Relaxed structures from a DFT study of the B20 CoSi(001) / 15.6 O atoms per nm² / B20 CoSi(001) junction

They can include metastable forms and reference structures, such as a clean host or a free molecule. Learned potentials proposed many of the starting structures, and made any amorphous part.

The stack (Co86O12Si86), relaxed in r2SCAN under constraints:
184
Lattice="8.7648 0 0 0 8.7648 0 0 0 40" pbc="T T F"
Si 0.047 0.868 6.547
Si 4.429 0.868 6.547
Co 0.915 3.106 6.5
Co 5.297 3.106 6.5
Si 0.047 5.25 6.547
Si 4.429 5.25 6.547
Co 0.915 7.488 6.5
Co 5.297 7.488 6.5
Co 2.191 0.915 7.415
Co 6.574 0.915 7.415
Si 3.059 3.059 7.368
Si 7.441 3.059 7.368
Co 2.191 5.297 7.415
Co 6.574 5.297 7.415
Si 3.059 7.441 7.368
Si 7.441 7.441 7.368
Co 0 0 8.691
Co 4.382 0 8.691
Si 0.868 2.238 8.738
Si 5.25 2.238 8.738
Co 0 4.382 8.691
Co 4.382 4.382 8.691
Si 0.868 6.621 8.738
Si 5.25 6.621 8.738
Si 2.238 0.047 9.559
Si 6.621 0.047 9.559
Co 3.106 2.191 9.606
Co 7.488 2.191 9.606
Si 2.238 4.429 9.559
Si 6.621 4.429 9.559
Co 3.106 6.574 9.606
Co 7.488 6.574 9.606
Si 0.052 0.871 10.939
Si 4.429 0.867 10.94
Co 0.918 3.096 10.895
Co 5.3 3.099 10.886
Si 0.044 5.238 10.931
Si 4.43 5.243 10.927
Co 0.911 7.486 10.884
Co 5.294 7.487 10.884
Si 3.049 7.45 11.745
Co 2.185 0.929 11.803
Co 6.579 0.902 11.794
Si 7.437 3.048 11.764
Si 3.052 3.051 11.758
Co 2.187 5.286 11.777
Co 6.57 5.283 11.794
Si 7.436 7.434 11.751
Co 4.35 0.011 13.08
Co 8.738 0.004 13.07
Si 5.258 2.227 13.127
Co 4.371 4.369 13.059
Co 8.756 4.363 13.064
Si 0.861 6.605 13.108
Si 5.245 6.614 13.101
Si 0.854 2.212 13.235
Si 2.229 4.437 13.929
Co 7.509 6.545 13.943
Co 3.098 6.582 13.913
Si 2.165 0.114 13.966
Si 6.646 0.075 13.982
Co 3.131 2.221 13.993
Co 7.468 2.189 13.986
Si 6.667 4.431 13.975
Co 5.354 3.128 15.217
Co 0.878 7.443 15.195
Co 5.245 7.49 15.169
Co 0.961 3.194 15.304
Si 4.427 0.884 15.438
Si 4.443 5.218 15.352
Si 0.025 5.286 15.63
Co 8.733 0.863 15.667
Co 2.274 5.302 16.024
Si 2.984 7.609 15.98
Si 7.468 7.597 15.982
Co 2.305 1.042 16.063
Co 6.544 5.507 16.129
Si 7.511 2.893 16.164
Si 3.25 3.21 16.196
Co 6.436 0.816 16.31
Co 4.119 6.378 17.273
Co 5.944 3.365 17.705
Co 8.225 4.366 17.702
Si 0.503 0.911 17.826
O 3.981 3.019 17.852
O 2.132 1.277 18.08
Si 6.404 5.547 18.293
Si 6.038 8.604 18.262
O 4.612 7.851 18.635
O 8.593 2.136 18.744
O 2.906 6.167 18.819
O 7.005 7.151 18.781
O 0.44 8.357 18.777
Si 2.852 2.481 18.896
O 1.855 3.717 19.127
O 0.396 5.77 19.188
Si 7.095 2.363 19.419
O 5.215 5.544 19.513
O 6.457 0.797 19.556
Si 8.475 7.239 19.696
Si 1.867 5.219 19.768
Si 4.085 6.777 19.888
O 3.397 1.86 20.284
Co 6.091 4.101 20.393
Co 8.045 2.912 21.643
Si 3.026 0.831 21.667
Co 2.793 5.36 21.739
Si 7.337 0.729 21.751
Co 3.811 3.129 21.831
Si 7.356 5.248 21.781
Co 8.188 7.43 21.838
Co 3.851 7.523 21.861
Si 5.965 2.9 22.418
Si 1.603 7.301 22.384
Si 5.99 7.356 22.427
Si 1.549 3.035 22.451
Co 0.799 0.831 22.607
Co 5.135 5.165 22.641
Co 5.113 0.799 22.733
Co 0.636 5.164 22.698
Si 3.729 2.118 23.92
Si 8.151 2.107 23.894
Co 2.893 4.249 23.949
Co 7.254 4.217 23.933
Si 3.724 6.452 23.899
Co 2.875 8.634 23.942
Co 7.294 8.631 23.948
Si 8.135 6.48 23.989
Si 0.752 8.658 24.74
Co 1.624 2.035 24.825
Co 6.034 2.032 24.827
Si 0.744 4.266 24.769
Si 5.13 4.278 24.753
Co 1.625 6.415 24.84
Co 6.008 6.423 24.843
Si 5.13 8.646 24.778
Si 2.941 0.717 26.15
Co 3.808 2.954 26.101
Co 8.183 2.952 26.1
Si 2.939 5.096 26.148
Si 7.316 5.094 26.149
Co 3.803 7.328 26.097
Co 8.194 7.343 26.119
Si 7.33 0.719 26.155
Co 0.698 0.765 27.017
Co 5.078 0.763 27.015
Si 1.563 2.905 26.963
Si 5.944 2.908 26.963
Co 0.693 5.141 27.015
Co 5.077 5.144 27.015
Si 1.567 7.289 26.966
Si 5.943 7.29 26.968
Si 3.754 2.09 28.342
Si 8.137 2.09 28.342
Co 2.887 4.234 28.295
Co 7.269 4.234 28.295
Si 3.754 6.472 28.342
Si 8.137 6.472 28.342
Co 2.887 8.616 28.295
Co 7.269 8.616 28.295
Co 1.61 2.042 29.209
Co 5.993 2.042 29.209
Si 0.743 4.281 29.162
Si 5.125 4.281 29.162
Co 1.61 6.425 29.209
Co 5.993 6.425 29.209
Si 0.743 8.663 29.162
Si 5.125 8.663 29.162
Si 2.934 0.719 30.533
Si 7.316 0.719 30.533
Co 3.801 2.957 30.486
Co 8.184 2.957 30.486
Si 2.934 5.101 30.533
Si 7.316 5.101 30.533
Co 3.801 7.339 30.486
Co 8.184 7.339 30.486
Co 0.696 0.766 31.401
Co 5.078 0.766 31.401
Si 1.563 2.91 31.353
Si 5.945 2.91 31.353
Co 0.696 5.148 31.401
Co 5.078 5.148 31.401
Si 1.563 7.292 31.353
Si 5.945 7.292 31.353

The stack (Co84O12Si84), relaxed in r2SCAN under constraints:
180
Lattice="8.7648 0 0 0 8.7648 0 0 0 40" pbc="T T F"
Si 0.047 0.868 6.547
Si 4.429 0.868 6.547
Co 0.915 3.106 6.5
Co 5.297 3.106 6.5
Si 0.047 5.25 6.547
Si 4.429 5.25 6.547
Co 0.915 7.488 6.5
Co 5.297 7.488 6.5
Co 2.191 0.915 7.415
Co 6.574 0.915 7.415
Si 3.059 3.059 7.368
Si 7.441 3.059 7.368
Co 2.191 5.297 7.415
Co 6.574 5.297 7.415
Si 3.059 7.441 7.368
Si 7.441 7.441 7.368
Co 0 0 8.691
Co 4.382 0 8.691
Si 0.868 2.238 8.738
Si 5.25 2.238 8.738
Co 0 4.382 8.691
Co 4.382 4.382 8.691
Si 0.868 6.621 8.738
Si 5.25 6.621 8.738
Si 2.238 0.047 9.559
Si 6.621 0.047 9.559
Co 3.106 2.191 9.606
Co 7.488 2.191 9.606
Si 2.238 4.429 9.559
Si 6.621 4.429 9.559
Co 3.106 6.574 9.606
Co 7.488 6.574 9.606
Si 0.052 0.864 10.941
Si 4.427 0.864 10.934
Co 0.917 3.095 10.888
Co 5.29 3.104 10.877
Si 0.058 5.252 10.93
Si 4.425 5.253 10.928
Co 0.927 7.487 10.887
Co 5.292 7.489 10.884
Si 7.434 3.057 11.733
Si 7.44 7.44 11.75
Co 2.187 0.93 11.815
Co 6.571 0.885 11.791
Si 3.04 3.06 11.757
Co 2.187 5.294 11.802
Co 6.566 5.317 11.776
Si 3.042 7.439 11.765
Co 4.356 4.379 13.048
Co 8.749 4.379 13.035
Si 5.251 2.227 13.091
Si 5.248 6.62 13.147
Co 0.028 8.708 13.056
Co 4.348 8.757 13.069
Si 0.839 2.198 13.217
Si 0.905 6.597 13.207
Co 7.448 2.233 13.9
Si 6.632 4.442 13.89
Si 2.212 0.116 14.025
Co 3.098 2.201 14.018
Si 2.26 4.408 13.978
Co 3.119 6.596 13.982
Co 7.498 6.587 13.981
Si 6.722 8.746 13.99
Co 5.36 3.126 15.155
Co 0.789 3.262 15.231
Co 5.21 7.506 15.239
Si 4.489 0.937 15.301
Co 0.023 0.96 15.388
Co 1.159 7.602 15.448
Si 4.36 5.184 15.459
Si 8.724 5.414 15.589
Co 6.57 1.008 15.988
Co 2.12 5.43 16.016
Co 6.53 5.407 16.006
Co 3.143 3.323 16.113
Si 7.429 3.145 16.186
Co 7.591 7.541 16.235
Si 3.213 7.301 16.442
Si 1.102 0.319 17.166
O 2.428 1.264 17.542
O 3.591 7.718 18.021
Si 6.293 1.456 18.058
O 7.38 2.804 18.078
O 3.045 3.649 18.071
Si 1.918 4.911 18.1
Si 6.432 5.811 18.13
O 7.378 7.177 18.324
Si 3.274 2.127 18.602
O 4.855 1.92 18.669
O 0.505 4.366 18.696
O 0.588 8.737 18.685
O 5.056 5.955 19.08
O 6.906 0.702 19.438
Si 7.896 3.82 19.361
O 2.469 5.803 19.413
Si 3.713 6.947 19.477
Si 8.038 8.17 19.502
O 2.677 2.083 20.095
Co 5.997 4.647 20.16
Si 7.095 1.158 21.398
Co 2.547 5.569 21.415
Si 2.705 1.088 21.472
Co 7.858 3.389 21.496
Co 3.599 7.8 21.511
Co 3.522 3.441 21.594
Si 7.15 5.715 21.568
Co 7.978 7.819 21.637
Si 5.714 3.247 22.073
Si 1.395 7.665 22.066
Si 1.281 3.371 22.208
Si 5.739 7.722 22.171
Co 4.856 1.147 22.409
Co 0.504 1.18 22.404
Co 4.894 5.521 22.385
Co 0.428 5.555 22.485
Si 3.461 6.8 23.586
Co 2.634 0.199 23.67
Co 7.027 0.239 23.684
Si 3.485 2.457 23.655
Si 7.889 2.462 23.677
Co 2.645 4.627 23.652
Co 7.001 4.581 23.656
Si 7.897 6.856 23.763
Si 0.499 0.245 24.49
Si 4.875 0.237 24.494
Si 0.497 4.617 24.526
Si 4.879 4.639 24.489
Co 1.386 2.393 24.575
Co 5.762 2.385 24.563
Co 1.388 6.772 24.593
Co 5.764 6.771 24.575
Co 3.554 3.317 25.826
Co 7.923 3.31 25.849
Co 3.555 7.686 25.826
Si 2.689 1.067 25.889
Si 7.068 1.077 25.896
Si 2.695 5.455 25.886
Si 7.064 5.452 25.894
Co 7.938 7.704 25.875
Si 1.31 3.26 26.709
Si 5.685 3.264 26.703
Si 1.316 7.647 26.711
Si 5.684 7.647 26.706
Co 0.442 1.121 26.758
Co 4.819 1.12 26.754
Co 0.442 5.497 26.759
Co 4.824 5.501 26.756
Co 2.63 0.208 28.036
Co 7.012 0.208 28.036
Co 2.63 4.59 28.036
Co 7.012 4.59 28.036
Si 3.497 2.446 28.083
Si 7.88 2.446 28.083
Si 3.497 6.829 28.083
Si 7.88 6.829 28.083
Si 0.486 0.255 28.904
Si 4.868 0.255 28.904
Si 0.486 4.638 28.904
Si 4.868 4.638 28.904
Co 1.353 2.399 28.951
Co 5.736 2.399 28.951
Co 1.353 6.782 28.951
Co 5.736 6.782 28.951
Co 3.545 3.314 30.228
Co 7.927 3.314 30.228
Co 3.545 7.696 30.228
Co 7.927 7.696 30.228
Si 2.677 1.076 30.275
Si 7.059 1.076 30.275
Si 2.677 5.458 30.275
Si 7.059 5.458 30.275
Co 0.439 1.123 31.142
Co 4.821 1.123 31.142
Si 1.306 3.267 31.095
Si 5.689 3.267 31.095
Co 0.439 5.505 31.142
Co 4.821 5.505 31.142
Si 1.306 7.649 31.095
Si 5.689 7.649 31.095

The stack (Co83O12Si83), relaxed in r2SCAN under constraints:
178
Lattice="8.7648 0 0 0 8.7648 0 0 0 40" pbc="T T F"
Si 0.047 0.868 6.547
Si 4.429 0.868 6.547
Co 0.915 3.106 6.5
Co 5.297 3.106 6.5
Si 0.047 5.25 6.547
Si 4.429 5.25 6.547
Co 0.915 7.488 6.5
Co 5.297 7.488 6.5
Co 2.191 0.915 7.415
Co 6.574 0.915 7.415
Si 3.059 3.059 7.368
Si 7.441 3.059 7.368
Co 2.191 5.297 7.415
Co 6.574 5.297 7.415
Si 3.059 7.441 7.368
Si 7.441 7.441 7.368
Co 0 0 8.691
Co 4.382 0 8.691
Si 0.868 2.238 8.738
Si 5.25 2.238 8.738
Co 0 4.382 8.691
Co 4.382 4.382 8.691
Si 0.868 6.621 8.738
Si 5.25 6.621 8.738
Si 2.238 0.047 9.559
Si 6.621 0.047 9.559
Co 3.106 2.191 9.606
Co 7.488 2.191 9.606
Si 2.238 4.429 9.559
Si 6.621 4.429 9.559
Co 3.106 6.574 9.606
Co 7.488 6.574 9.606
Si 0.052 0.861 10.944
Si 4.418 0.859 10.931
Co 0.907 3.104 10.882
Co 5.296 3.104 10.88
Si 4.423 5.249 10.932
Si 0.055 5.252 10.944
Co 0.913 7.486 10.892
Co 5.295 7.485 10.887
Si 3.038 3.056 11.737
Si 7.442 3.067 11.745
Si 7.449 7.445 11.747
Co 2.181 0.891 11.814
Co 6.576 0.911 11.778
Co 2.182 5.287 11.82
Co 6.57 5.308 11.783
Si 3.041 7.428 11.762
Si 0.858 2.223 13.142
Si 5.239 2.222 13.093
Co 0.004 4.378 13.087
Co 4.354 4.377 13.055
Si 5.214 6.618 13.129
Co 8.76 8.749 13.097
Co 4.338 8.757 13.07
Si 0.892 6.631 13.193
Si 6.598 0.056 13.903
Co 3.044 2.194 13.88
Si 6.646 4.479 13.921
Co 7.495 6.594 13.946
Co 7.521 2.182 13.954
Co 3.073 6.572 13.99
Si 2.281 0.041 14.079
Si 2.256 4.427 14.052
Co 5.389 3.138 15.123
Co 5.252 7.563 15.193
Co 0.822 3.147 15.286
Si 4.415 5.263 15.333
Si 4.397 1.03 15.371
Si 0.005 5.328 15.411
Co 0.955 7.567 15.406
Si 0.028 0.905 15.545
Co 3.253 3.342 15.912
Co 6.6 0.963 16.03
Si 7.43 7.573 16.01
Co 2.179 1.202 16.135
Si 7.391 3.221 16.09
Co 6.605 5.424 16.115
Co 2.08 5.43 16.187
O 3.996 7.143 17.264
Si 2.342 7.66 17.312
Co 8.603 2.157 17.52
Si 1.799 3.249 17.618
O 2.753 0.458 17.856
O 1.536 4.833 18.126
O 6.041 5.327 18.134
Si 6.454 0.551 18.157
Si 5.035 6.604 18.388
O 5.17 1.481 18.581
O 1.712 7.226 18.802
O 6.052 7.806 18.812
O 7.945 0.781 18.925
O 2.87 2.776 18.866
Si 3.596 1.279 19.043
O 7.694 3.432 19.006
Si 1.143 5.797 19.44
O 8.246 6.025 19.356
Si 7.041 4.861 19.473
O 3.994 6.048 19.51
Si 8.225 0.792 20.657
Co 7.35 7.318 20.789
Co 2.847 7.39 20.815
Co 7.41 2.918 20.859
Co 2.987 2.965 20.896
Si 3.889 5.058 20.875
Co 3.992 0.72 21.067
Si 5.197 2.933 21.537
Si 0.788 3.134 21.535
Co 1.711 5.244 21.584
Co 6.037 5.153 21.588
Si 5.214 7.593 21.62
Co 1.595 0.903 21.707
Si 0.744 7.533 21.656
Co 6.238 0.864 21.829
Si 7.424 3.951 22.903
Co 3.885 6.172 22.895
Si 3.007 8.348 22.925
Co 8.286 1.804 23.014
Si 2.969 3.942 23.016
Co 8.241 6.158 22.976
Si 7.416 8.268 23.022
Co 3.812 1.844 23.089
Si 1.617 1.764 23.835
Si 6.021 1.786 23.846
Si 1.64 6.141 23.768
Si 6.033 6.124 23.758
Co 0.76 4.018 23.863
Co 5.127 4.009 23.863
Co 0.758 8.376 23.888
Co 5.127 8.391 23.882
Co 7.343 3.111 25.142
Co 2.954 7.463 25.124
Si 3.812 0.938 25.216
Si 8.201 0.946 25.205
Co 2.946 3.108 25.174
Si 3.826 5.338 25.18
Si 8.201 5.328 25.184
Co 7.334 7.461 25.166
Si 0.804 3.144 26.013
Si 5.196 3.143 26.009
Si 0.821 7.508 26.015
Si 5.192 7.514 26.005
Co 1.675 0.895 26.07
Co 6.06 0.9 26.066
Co 1.683 5.281 26.052
Co 6.06 5.282 26.051
Co 3.871 1.81 27.341
Co 8.254 1.81 27.341
Co 3.871 6.192 27.341
Co 8.254 6.192 27.341
Si 3.004 3.954 27.388
Si 7.386 3.954 27.388
Si 3.004 8.336 27.388
Si 7.386 8.336 27.388
Si 1.633 1.763 28.209
Si 6.015 1.763 28.209
Si 1.633 6.145 28.209
Si 6.015 6.145 28.209
Co 0.765 4.001 28.256
Co 5.148 4.001 28.256
Co 0.765 8.383 28.256
Co 5.148 8.383 28.256
Co 2.957 3.086 29.532
Co 7.339 3.086 29.532
Co 2.957 7.469 29.532
Co 7.339 7.469 29.532
Si 3.824 0.942 29.579
Si 8.207 0.942 29.579
Si 3.824 5.325 29.579
Si 8.207 5.325 29.579
Co 1.68 0.895 30.447
Co 6.063 0.895 30.447
Si 0.813 3.133 30.4
Si 5.195 3.133 30.4
Co 1.68 5.277 30.447
Co 6.063 5.277 30.447
Si 0.813 7.516 30.4
Si 5.195 7.516 30.4

The stack (Co86O12Si86), relaxed in r2SCAN under constraints:
184
Lattice="8.7648 0 0 0 8.7648 0 0 0 40" pbc="T T F"
Si 0.047 0.868 6.547
Si 4.429 0.868 6.547
Co 0.915 3.106 6.5
Co 5.297 3.106 6.5
Si 0.047 5.25 6.547
Si 4.429 5.25 6.547
Co 0.915 7.488 6.5
Co 5.297 7.488 6.5
Co 2.191 0.915 7.415
Co 6.574 0.915 7.415
Si 3.059 3.059 7.368
Si 7.441 3.059 7.368
Co 2.191 5.297 7.415
Co 6.574 5.297 7.415
Si 3.059 7.441 7.368
Si 7.441 7.441 7.368
Co 0 0 8.691
Co 4.382 0 8.691
Si 0.868 2.238 8.738
Si 5.25 2.238 8.738
Co 0 4.382 8.691
Co 4.382 4.382 8.691
Si 0.868 6.621 8.738
Si 5.25 6.621 8.738
Si 2.238 0.047 9.559
Si 6.621 0.047 9.559
Co 3.106 2.191 9.606
Co 7.488 2.191 9.606
Si 2.238 4.429 9.559
Si 6.621 4.429 9.559
Co 3.106 6.574 9.606
Co 7.488 6.574 9.606
Si 0.057 0.867 10.916
Si 4.428 0.865 10.949
Co 0.928 3.092 10.896
Co 5.283 3.103 10.881
Si 0.06 5.248 10.928
Si 4.426 5.248 10.933
Co 0.938 7.48 10.881
Co 5.287 7.488 10.889
Si 7.433 3.066 11.725
Si 7.427 7.435 11.746
Co 2.203 0.918 11.813
Co 6.563 0.896 11.789
Si 3.058 3.052 11.777
Co 2.201 5.296 11.787
Co 6.565 5.31 11.776
Si 3.06 7.444 11.772
Co 0.008 4.384 13.043
Co 0.032 8.703 12.98
Si 5.235 2.228 13.142
Co 4.374 4.392 13.084
Si 5.261 6.643 13.136
Co 4.371 8.759 13.104
Si 0.865 2.191 13.178
Si 0.903 6.606 13.167
Co 7.408 2.25 13.857
Si 6.604 4.422 13.882
Si 2.26 4.468 13.948
Si 2.192 0.038 14.004
Si 6.759 0.069 14.013
Co 7.538 6.531 13.99
Co 3.096 6.598 14.022
Co 3.162 2.178 14.08
Co 0.133 0.927 15.143
Co 0.985 3.187 15.201
Co 5.367 7.519 15.23
Co 5.312 3.148 15.318
Si 4.545 0.81 15.433
Si 4.445 5.385 15.351
Si 0.095 5.277 15.499
Co 0.989 7.411 15.456
Si 7.56 3.112 15.901
Co 2.253 0.82 16.123
Co 6.601 5.264 16.122
Si 7.457 7.392 16.116
Si 3.111 3.189 16.151
Co 2.243 5.304 16.247
Co 6.804 0.878 16.346
Si 3.128 7.416 16.634
Si 0.463 8.721 17.214
Co 0.113 2.156 17.316
Co 4.472 4.591 17.367
O 2.999 2.026 17.452
Co 6.461 3.339 17.802
O 3.602 7.56 18.226
Si 6.685 5.478 18.295
Si 1.869 4.739 18.391
Si 6.367 0.948 18.51
O 0.723 3.459 18.687
O 7.952 6.334 18.789
O 0.744 8.283 18.753
O 5.213 2.146 18.935
Si 3.593 2.346 18.923
O 3.284 3.958 19.051
O 5.32 5.858 19.22
O 5.845 8.354 19.194
Si 8.03 3.165 19.567
O 1.566 5.856 19.576
Si 4.564 7.38 19.558
O 7.564 1.405 19.7
Si 0.345 7.028 19.744
O 2.879 1.383 19.963
Co 6.282 4.431 20.436
Si 7.668 1.08 21.508
Si 3.209 1.133 21.596
Co 8.367 3.419 21.739
Co 3.031 5.583 21.69
Co 4.065 7.722 21.732
Si 7.579 5.61 21.767
Co 8.484 7.702 21.781
Co 4.06 3.474 21.879
Si 1.873 7.675 22.303
Si 6.238 7.71 22.325
Si 6.244 3.156 22.355
Si 1.816 3.285 22.352
Co 0.967 1.142 22.598
Co 5.334 1.109 22.577
Co 5.389 5.505 22.6
Co 0.93 5.509 22.691
Co 3.13 0.185 23.845
Si 3.971 6.784 23.825
Co 7.519 0.192 23.857
Si 3.994 2.419 23.878
Si 8.385 2.436 23.865
Co 3.139 4.604 23.857
Co 7.497 4.568 23.894
Si 8.385 6.825 23.937
Si 0.99 0.222 24.681
Si 5.374 0.209 24.674
Si 0.99 4.59 24.729
Si 5.378 4.618 24.701
Co 1.882 2.364 24.762
Co 6.259 2.357 24.755
Co 1.877 6.756 24.788
Co 6.26 6.754 24.781
Co 4.051 3.295 26.025
Co 8.426 3.276 26.049
Co 4.054 7.667 26.029
Si 3.184 1.041 26.08
Si 7.567 1.048 26.085
Si 3.189 5.437 26.087
Si 7.567 5.431 26.097
Co 8.435 7.68 26.065
Co 5.318 1.098 26.946
Si 1.812 3.233 26.904
Si 6.188 3.238 26.9
Si 1.813 7.624 26.907
Si 6.184 7.627 26.906
Co 0.942 1.094 26.951
Co 0.944 5.472 26.955
Co 5.323 5.478 26.954
Co 3.132 0.184 28.233
Co 7.515 0.184 28.233
Co 3.132 4.566 28.233
Co 7.515 4.566 28.233
Si 4 2.422 28.28
Si 8.382 2.422 28.28
Si 4 6.805 28.28
Si 8.382 6.805 28.28
Si 0.988 0.231 29.1
Si 5.371 0.231 29.1
Co 1.856 2.375 29.148
Co 6.238 2.375 29.148
Si 0.988 4.614 29.1
Si 5.371 4.614 29.1
Co 1.856 6.758 29.148
Co 6.238 6.758 29.148
Co 4.047 3.29 30.424
Co 8.429 3.29 30.424
Co 4.047 7.672 30.424
Co 8.429 7.672 30.424
Si 3.18 1.052 30.471
Si 7.562 1.052 30.471
Si 3.18 5.434 30.471
Si 7.562 5.434 30.471
Co 0.941 1.099 31.339
Co 5.324 1.099 31.339
Si 1.809 3.243 31.292
Si 6.191 3.243 31.292
Co 0.941 5.481 31.339
Co 5.324 5.481 31.339
Si 1.809 7.625 31.292
Si 6.191 7.625 31.292

The stack (Co87O12Si87), relaxed in r2SCAN under constraints:
186
Lattice="8.7648 0 0 0 8.7648 0 0 0 40" pbc="T T F"
Si 0.047 0.868 6.547
Si 4.429 0.868 6.547
Co 0.915 3.106 6.5
Co 5.297 3.106 6.5
Si 0.047 5.25 6.547
Si 4.429 5.25 6.547
Co 0.915 7.488 6.5
Co 5.297 7.488 6.5
Co 2.191 0.915 7.415
Co 6.574 0.915 7.415
Si 3.059 3.059 7.368
Si 7.441 3.059 7.368
Co 2.191 5.297 7.415
Co 6.574 5.297 7.415
Si 3.059 7.441 7.368
Si 7.441 7.441 7.368
Co 0 0 8.691
Co 4.382 0 8.691
Si 0.868 2.238 8.738
Si 5.25 2.238 8.738
Co 0 4.382 8.691
Co 4.382 4.382 8.691
Si 0.868 6.621 8.738
Si 5.25 6.621 8.738
Si 2.238 0.047 9.559
Si 6.621 0.047 9.559
Co 3.106 2.191 9.606
Co 7.488 2.191 9.606
Si 2.238 4.429 9.559
Si 6.621 4.429 9.559
Co 3.106 6.574 9.606
Co 7.488 6.574 9.606
Si 0.049 0.865 10.937
Si 4.429 0.869 10.944
Co 0.913 3.095 10.892
Co 5.298 3.101 10.89
Si 0.044 5.241 10.929
Si 4.431 5.245 10.932
Co 0.911 7.486 10.883
Co 5.294 7.488 10.885
Si 3.047 7.451 11.747
Co 2.185 0.919 11.802
Co 6.576 0.907 11.799
Si 3.056 3.059 11.751
Si 7.436 3.052 11.76
Co 2.186 5.295 11.772
Co 6.574 5.291 11.793
Si 7.437 7.439 11.751
Si 5.267 2.237 13.149
Co 4.383 4.386 13.075
Co 8.745 4.378 13.067
Si 0.86 6.616 13.119
Si 5.253 6.625 13.099
Co 4.353 8.764 13.083
Co 8.748 8.756 13.073
Si 0.834 2.202 13.177
Si 2.221 4.448 13.906
Co 3.09 6.568 13.941
Si 2.176 0.1 13.994
Si 6.677 0.068 13.983
Co 3.133 2.199 13.95
Co 7.466 2.182 13.988
Si 6.652 4.433 13.965
Co 7.504 6.557 13.982
Co 0.954 3.164 15.226
Co 0.916 7.448 15.225
Co 5.297 7.497 15.177
Co 5.373 3.178 15.278
Si 4.468 5.367 15.337
Si 4.459 0.864 15.396
Si 0.043 5.313 15.507
Co 0.031 0.827 15.813
Si 3.076 3.164 15.97
Si 3.068 7.508 16.043
Co 2.389 0.976 16.107
Si 7.572 2.888 16.115
Si 7.438 7.607 16.092
Co 6.453 0.929 16.231
Co 2.217 5.39 16.152
Co 6.587 5.446 16.185
Co 4.308 4.349 17.266
Co 8.577 4.255 17.473
Si 0.785 1.105 17.907
Co 6.335 3.353 17.951
O 2.447 1.396 18.148
Si 5.718 0.709 18.245
Si 2.169 5.34 18.321
Si 6.547 5.623 18.366
O 4.892 2.111 18.766
O 0.26 2.458 18.775
O 7.374 7.014 18.776
O 3.121 4.025 18.915
O 4.814 8.272 18.862
Si 3.317 2.41 19.067
O 2.803 6.698 19.104
O 0.621 8.657 19.084
O 0.761 5.169 19.245
O 7.022 0.786 19.426
O 5.242 5.776 19.466
Si 7.623 2.563 19.703
Si 7.991 8.103 19.816
Si 4.25 7.098 19.876
Co 6.114 4.214 20.448
O 3.01 2.036 20.597
Co 1.754 7.766 20.621
Si 0.759 5.801 20.804
Si 2.908 0.843 21.858
Co 7.99 2.99 21.864
Co 2.709 5.521 21.945
Co 8.169 7.455 21.88
Si 7.209 5.3 21.957
Co 3.854 7.577 21.973
Si 7.258 0.853 22.101
Co 3.656 3.241 22.073
Si 5.847 3.012 22.536
Si 5.954 7.418 22.613
Si 1.45 3.083 22.735
Co 0.743 0.867 22.799
Co 5.072 5.245 22.804
Si 1.555 7.35 22.824
Co 5.043 0.881 22.888
Co 0.481 5.197 22.898
Si 3.683 2.199 24.122
Si 8.106 2.157 24.141
Co 7.186 4.258 24.091
Co 2.842 4.364 24.128
Si 3.705 6.537 24.08
Co 2.859 8.711 24.135
Co 7.249 8.668 24.145
Si 8.061 6.542 24.196
Si 5.069 4.345 24.935
Co 1.569 2.109 25.026
Co 5.969 2.109 25.023
Si 0.692 4.319 24.999
Co 1.559 6.476 25.025
Co 5.953 6.481 25.026
Si 0.707 8.737 24.965
Si 5.083 8.721 24.966
Co 3.751 3.031 26.298
Co 8.125 3.015 26.309
Si 2.893 5.173 26.348
Si 7.26 5.158 26.349
Co 3.752 7.395 26.292
Co 8.143 7.407 26.316
Si 2.896 0.789 26.353
Si 7.268 0.786 26.355
Co 0.65 0.83 27.214
Co 5.03 0.829 27.209
Si 1.514 2.97 27.171
Si 5.887 2.976 27.162
Co 0.645 5.209 27.214
Co 5.028 5.211 27.209
Si 1.519 7.355 27.168
Si 5.89 7.355 27.165
Si 3.704 2.156 28.541
Si 8.086 2.156 28.541
Co 2.836 4.3 28.494
Co 7.218 4.3 28.494
Si 3.704 6.538 28.541
Si 8.086 6.538 28.541
Co 2.836 8.683 28.494
Co 7.218 8.683 28.494
Co 1.559 2.109 29.409
Co 5.942 2.109 29.409
Si 0.692 4.347 29.362
Si 5.074 4.347 29.362
Co 1.559 6.491 29.409
Co 5.942 6.491 29.409
Si 0.692 8.73 29.362
Si 5.074 8.73 29.362
Si 2.883 0.785 30.732
Si 7.266 0.785 30.732
Co 3.751 3.024 30.685
Co 8.133 3.024 30.685
Si 2.883 5.168 30.732
Si 7.266 5.168 30.732
Co 3.751 7.406 30.685
Co 8.133 7.406 30.685
Co 0.645 0.832 31.6
Co 5.027 0.832 31.6
Si 1.512 2.977 31.553
Si 5.895 2.977 31.553
Co 0.645 5.215 31.6
Co 5.027 5.215 31.6
Si 1.512 7.359 31.553
Si 5.895 7.359 31.553
